Relaxed structures: Fm-3m YSe(100) on R-3 Zn2SiO4(11-20)

9 cells of YSe(100) on 2 of Zn2SiO4(11-20), with [01-3] along [0001]; the film is strained by +3.0% and −2.4% in the plane and +0.2% along its normal. The learned potential PET-MAD placed the film on the substrate, for up to three pairs of terminations. DFT then relaxed up to 6 Å on each side of the interface, with the rest of the substrate held and the rest of the film rigid, and the same atoms of each slab alone.

The interface (144 O, 45 Se, 36 Si, 45 Y and 72 Zn atoms), relaxed in r2SCAN+rVV10:
342
Lattice="3.3351 8.6613 0 -13.8841 8.6613 0 0 0 48" pbc="T T F"
O 0.074 4.381 6.88
O -5.2 13.042 6.88
O -7.617 6.922 7.02
O 0.992 6.922 7.02
O -13.158 8.272 6.976
O -4.549 8.272 6.976
Zn -6.396 8.157 7.625
Zn 2.213 8.157 7.625
Si -7.967 5.581 7.786
Si 0.643 5.581 7.786
Zn -0.366 3.01 7.98
Zn -5.641 11.672 7.98
O -3.559 5.877 8.21
O -8.833 14.539 8.21
Si -3.969 7.501 8.265
Si -9.244 16.163 8.265
Zn -4.907 4.579 8.426
Zn -10.181 13.241 8.426
O -6.715 4.941 8.715
O 1.895 4.941 8.715
O -9.876 11.324 8.713
O -1.266 11.324 8.713
O -11.213 8.242 8.848
O -2.603 8.242 8.848
O -8.058 9.28 8.841
O 0.551 9.281 8.841
Zn -11.358 10.128 8.831
Zn -2.749 10.128 8.831
O -2.046 3.193 8.893
O -7.321 11.854 8.893
O -9.046 5.96 9.009
O -0.436 5.96 9.009
O 0.732 2.069 9.191
O -5.301 7.55 9.222
O -4.542 10.73 9.191
O -10.576 16.211 9.222
Zn -2.122 5.13 9.332
Zn -9.284 7.847 9.323
Zn -0.674 7.847 9.323
Zn -7.396 13.791 9.332
Si -3.159 2.108 9.36
Si -8.434 10.769 9.36
Zn -6.933 5.185 10.633
Zn 1.677 5.185 10.633
Si 0.685 2.236 10.827
Si -4.589 10.897 10.827
O -3.369 2.154 10.989
Zn -5.728 8.023 10.98
Zn 2.882 8.023 10.98
O -8.643 10.815 10.989
O -2.503 5.146 11.249
O -11.683 10.373 11.22
O -3.073 10.373 11.22
O -7.778 13.807 11.249
O 0.448 3.774 11.286
O -9.655 7.919 11.3
O -1.045 7.919 11.3
O -4.826 12.435 11.286
O -5.117 4.74 11.438
O -7.254 6.921 11.366
O 1.355 6.921 11.366
O -10.392 13.402 11.438
O -0.405 1.232 11.461
O -5.68 9.893 11.461
O -4.105 7.253 11.719
O -9.38 15.915 11.719
Zn -11.337 8.566 11.946
Zn -2.728 8.566 11.946
Zn -10.229 11.502 11.898
Zn -1.62 11.502 11.898
Si -3.87 5.677 11.966
Si -9.145 14.338 11.966
Zn -2.073 1.642 12.347
Si -8.49 7.419 12.303
Si 0.12 7.419 12.303
Zn -7.348 10.303 12.347
Zn -1.02 4.559 12.374
Zn -6.295 13.22 12.374
O -7.928 8.656 13.199
O 0.681 8.656 13.199
O -8.933 6.162 13.256
O -0.324 6.162 13.256
O -1.593 3.107 13.521
O -6.867 11.769 13.521
O -3.682 5.554 13.583
O -8.956 14.215 13.583
O -10.225 11.161 13.848
O -1.616 11.161 13.848
O -11.23 8.667 13.905
O -2.621 8.667 13.905
Zn -4.254 4.102 14.73
Zn -9.529 12.764 14.73
Zn -3.202 7.02 14.757
Si -10.669 9.904 14.8
Si -2.059 9.904 14.8
Zn -8.476 15.681 14.757
Si -1.369 3.008 15.14
Zn -7.709 8.755 15.136
Zn 0.9 8.755 15.136
Si -6.644 11.669 15.14
Zn -8.833 5.865 15.206
Zn -0.223 5.865 15.206
O -1.096 1.449 15.518
O -6.37 10.11 15.518
O -0.102 3.948 15.583
O -5.377 12.609 15.583
O -9.422 9.429 15.739
O -0.813 9.429 15.739
O -2.748 3.544 15.825
O -7.351 6.967 15.791
O 1.259 6.967 15.791
O -11.858 10.375 15.822
O -3.249 10.375 15.822
O -8.023 12.206 15.825
O -5.65 4.897 15.879
O -4.75 7.432 15.871
O -10.925 13.559 15.879
O -10.024 16.093 15.871
O -1.85 6.514 16.05
O -7.125 15.175 16.05
Zn -13.397 9.318 16.341
Zn -4.788 9.318 16.341
Si -5.924 6.431 16.388
Zn -12.231 12.191 16.384
Zn -3.621 12.191 16.384
Si -11.198 15.092 16.388
Zn -3.124 3.675 17.721
Si -1.988 6.561 17.674
Zn -9.565 9.463 17.677
Zn -0.956 9.463 17.677
Zn -8.399 12.336 17.721
Si -7.263 15.223 17.674
O -6.062 6.479 18.012
O -11.336 15.14 18.012
O 0.111 0.787 18.237
O -3.162 5.56 18.19
O -10.871 8.095 18.183
O -2.262 8.095 18.183
O -5.164 9.448 18.237
O -9.938 11.278 18.24
O -1.328 11.278 18.24
O -8.437 14.221 18.19
O -9.171 6.025 18.271
O -0.561 6.025 18.271
O -12.373 12.224 18.323
O -3.764 12.224 18.323
O -1.542 2.882 18.544
O -7.809 9.044 18.479
O 0.8 9.044 18.479
O -6.816 11.543 18.544
Si -1.268 1.323 18.922
Zn -0.202 4.237 18.926
Zn -7.689 7.127 18.856
Zn 0.921 7.127 18.856
Si -6.543 9.984 18.922
Zn -5.477 12.898 18.926
Zn -4.71 5.973 19.305
Zn -12.267 8.89 19.332
Zn -3.658 8.89 19.332
Si -11.127 11.749 19.261
Si -2.518 11.749 19.261
Zn -9.985 14.634 19.305
O -5.291 4.325 20.157
O -11.571 10.492 20.214
O -2.961 10.492 20.214
O -10.565 12.987 20.157
O -1.044 1.223 20.541
O -4.23 7.438 20.479
O -6.319 9.885 20.541
O -9.505 16.099 20.479
O -7.588 6.83 20.806
O 1.022 6.83 20.806
O 0.016 4.336 20.863
O -5.258 12.997 20.863
Zn -0.564 2.689 21.715
Zn -6.891 8.433 21.688
Zn 1.718 8.433 21.688
Zn -5.839 11.35 21.715
Si -8.031 5.573 21.759
Si 0.578 5.573 21.759
Zn -5.089 4.46 22.145
Si -3.96 7.331 22.085
Zn -2.865 10.163 22.146
Zn -10.342 13.134 22.086
Si -9.276 16.023 22.106
Zn -11.495 10.224 22.163
O -3.679 5.769 22.43
O -2.683 8.258 22.522
O -8.996 14.463 22.485
O -11.355 8.314 22.593
O -8.423 9.264 22.62
O -6.815 5.101 22.68
O 1.823 5.086 22.691
O -2.101 3.138 22.817
O -9.249 6.028 22.758
O -0.605 6.046 22.807
O -5.322 7.875 22.804
O 0.334 9.212 22.819
O -1.375 11.272 22.765
O -7.437 11.762 22.768
O -10.651 16.591 22.762
O -10.059 11.361 22.934
O -4.501 10.796 22.976
O 0.794 2.235 23.074
Si -3.235 2.083 23.302
Zn -9.531 7.834 23.34
Si -8.552 10.725 23.305
Zn -7.415 13.632 23.326
Zn -2.156 5.019 23.395
Zn -0.992 7.862 23.483
Zn 1.55 5.152 24.623
Zn -7.218 5.326 24.594
O -7.487 7.405 24.64
Zn 2.743 8.097 24.636
Si -4.689 10.888 24.599
Si 0.579 2.303 24.694
O -5.289 4.712 24.724
Zn -5.626 8.018 24.712
O -3.393 2.164 24.922
O -8.663 10.633 24.94
O 1.209 6.988 24.972
O -5.033 12.438 25.003
O -5.86 9.888 25.13
Zn -1.843 11.49 25.051
O -0.573 1.288 25.201
O 0.27 3.82 25.213
O -3.279 10.341 25.224
Zn -10.308 11.575 25.168
O -7.839 13.685 25.2
O -2.724 5.364 25.266
O -9.905 7.658 25.334
O -9.498 15.892 25.295
O -1.09 8.143 25.419
O -11.86 10.437 25.371
O -10.508 13.435 25.388
Zn -11.532 8.573 25.575
Si -4.256 5.403 25.783
Si -9.199 14.36 25.804
Si -8.415 7.492 25.986
O -4.949 6.846 26.178
Si 0.208 7.497 26.165
Zn -2.098 1.99 26.397
Zn -6.486 12.756 26.385
Zn -1.332 4.431 26.498
Zn -7.264 10.443 26.453
Zn -2.61 8.884 26.593
O -7.931 6.081 26.692
O 1.164 8.542 27.003
O -0.273 6.227 27.087
O -8.229 8.715 27.066
O -4.571 4.535 27.157
O -8.975 14.448 27.379
Y -6.154 6.042 27.994
Y -3.495 3.431 28.746
Y 2.199 9.014 28.851
Se -11.951 9.012 29.131
Y -0.641 6.101 29.2
Y -8.956 8.924 29.194
Se -8.967 11.801 29.334
Se -3.201 12.018 29.344
Se -9.208 6.085 29.44
Se 2.228 6.14 29.417
Se -6.11 8.858 29.355
Y -3.284 9.111 29.396
Y -6.13 11.816 29.379
Y -8.769 14.736 29.363
Se -0.683 3.215 29.472
Se -3.466 6.237 29.492
Se -0.488 9.138 29.531
Y -11.774 11.901 29.614
Se -3.621 3.296 32.173
Se -6.336 6.156 32.242
Se -0.602 6.171 32.223
Se -9.048 8.987 32.19
Se 2.427 9.016 32.156
Y -11.917 9.077 32.208
Y -6.15 9.064 32.237
Y -8.909 11.88 32.233
Y -3.19 11.932 32.246
Y -0.715 3.273 32.296
Y -9.187 6.068 32.262
Y 2.258 6.071 32.286
Y -3.479 6.191 32.306
Se -3.31 9.061 32.28
Y -0.466 9.075 32.324
Se -11.755 11.898 32.345
Se -6.043 11.902 32.256
Se -8.742 14.808 32.278
Y -3.614 3.264 35.146
Se -0.744 3.264 35.146
Se -9.199 6.151 35.146
Y -6.329 6.151 35.146
Se -3.459 6.151 35.146
Y -0.589 6.151 35.146
Se 2.281 6.151 35.146
Se -11.914 9.038 35.146
Y -9.044 9.038 35.146
Se -6.174 9.038 35.146
Y -3.304 9.038 35.146
Se -0.434 9.038 35.146
Y 2.436 9.038 35.146
Y -11.759 11.926 35.146
Se -8.889 11.925 35.146
Y -6.019 11.925 35.146
Se -3.149 11.926 35.146
Y -8.734 14.813 35.146
Se -3.619 3.266 37.938
Se -6.333 6.153 37.938
Se -0.594 6.153 37.938
Se -9.048 9.04 37.938
Se -3.308 9.04 37.938
Se 2.431 9.04 37.938
Se -11.763 11.927 37.938
Se -6.023 11.927 37.938
Se -8.738 14.814 37.938
Y -0.748 3.265 38.079
Y -9.203 6.152 38.079
Y -3.463 6.152 38.079
Y 2.277 6.152 38.079
Y -11.917 9.039 38.079
Y -6.178 9.039 38.079
Y -0.438 9.039 38.079
Y -8.892 11.926 38.079
Y -3.153 11.926 38.079
Y -3.622 3.268 40.659
Y -6.336 6.155 40.659
Y -0.597 6.155 40.659
Y -9.051 9.042 40.659
Y -3.311 9.042 40.659
Y 2.428 9.042 40.659
Y -11.766 11.929 40.659
Y -6.026 11.929 40.659
Y -8.741 14.816 40.659
Se -0.753 3.267 41.048
Se -9.207 6.154 41.048
Se -3.467 6.154 41.048
Se 2.272 6.154 41.048
Se -11.922 9.041 41.048
Se -6.182 9.041 41.048
Se -0.442 9.041 41.048
Se -8.897 11.928 41.048
Se -3.157 11.928 41.048

The strained slab of Fm-3m YSe(100) alone (45 Se and 45 Y atoms), relaxed in r2SCAN+rVV10:
90
Lattice="3.3351 8.6613 0 -13.8841 8.6613 0 0 0 25.6" pbc="T T F"
Se -0.748 3.294 6.838
Se -9.203 6.18 6.838
Se -3.463 6.18 6.838
Se 2.277 6.18 6.838
Se -11.917 9.068 6.837
Se -6.178 9.068 6.837
Se -0.438 9.068 6.837
Se -8.892 11.955 6.838
Se -3.152 11.955 6.838
Y -3.617 3.293 7.274
Y -6.332 6.182 7.274
Y -0.593 6.182 7.274
Y -9.047 9.068 7.274
Y -3.308 9.068 7.275
Y 2.433 9.068 7.275
Y -11.762 11.954 7.274
Y -6.022 11.954 7.274
Y -8.738 14.842 7.274
Y -0.744 3.292 9.814
Y -9.199 6.18 9.814
Y -3.46 6.182 9.814
Y 2.281 6.181 9.814
Y -11.915 9.067 9.813
Y -6.173 9.067 9.813
Y -0.435 9.067 9.813
Y -8.889 11.954 9.813
Y -3.15 11.953 9.814
Se -3.614 3.294 10.014
Se -6.33 6.179 10.014
Se -0.59 6.179 10.014
Se -9.044 9.067 10.014
Se -3.304 9.068 10.015
Se 2.435 9.067 10.015
Se -11.759 11.955 10.015
Se -6.02 11.954 10.014
Se -8.734 14.841 10.015
Y -3.612 3.293 12.807
Se -0.742 3.293 12.807
Se -9.197 6.18 12.807
Y -6.327 6.18 12.807
Se -3.457 6.18 12.807
Y -0.587 6.18 12.807
Se 2.283 6.18 12.807
Se -11.912 9.067 12.807
Y -9.042 9.067 12.807
Se -6.172 9.067 12.807
Y -3.302 9.067 12.807
Se -0.432 9.067 12.807
Y 2.438 9.067 12.807
Y -11.756 11.954 12.807
Se -8.887 11.954 12.807
Y -6.017 11.954 12.807
Se -3.147 11.954 12.807
Y -8.732 14.841 12.807
Se -3.616 3.295 15.598
Se -6.331 6.182 15.598
Se -0.591 6.182 15.598
Se -9.046 9.069 15.598
Se -3.306 9.069 15.598
Se 2.433 9.069 15.598
Se -11.761 11.956 15.598
Se -6.021 11.956 15.598
Se -8.736 14.843 15.598
Y -0.746 3.293 15.739
Y -9.2 6.18 15.739
Y -3.461 6.18 15.739
Y 2.279 6.18 15.739
Y -11.915 9.068 15.739
Y -6.175 9.068 15.739
Y -0.436 9.068 15.739
Y -8.89 11.955 15.739
Y -3.151 11.955 15.739
Y -3.619 3.296 18.319
Y -6.334 6.183 18.319
Y -0.594 6.183 18.319
Y -9.049 9.07 18.319
Y -3.309 9.07 18.319
Y 2.43 9.07 18.319
Y -11.764 11.957 18.319
Y -6.024 11.957 18.319
Y -8.739 14.845 18.319
Se -0.75 3.296 18.709
Se -9.205 6.183 18.709
Se -3.465 6.183 18.709
Se 2.275 6.183 18.709
Se -11.92 9.07 18.709
Se -6.18 9.07 18.709
Se -0.44 9.07 18.709
Se -8.895 11.957 18.709
Se -3.155 11.957 18.709
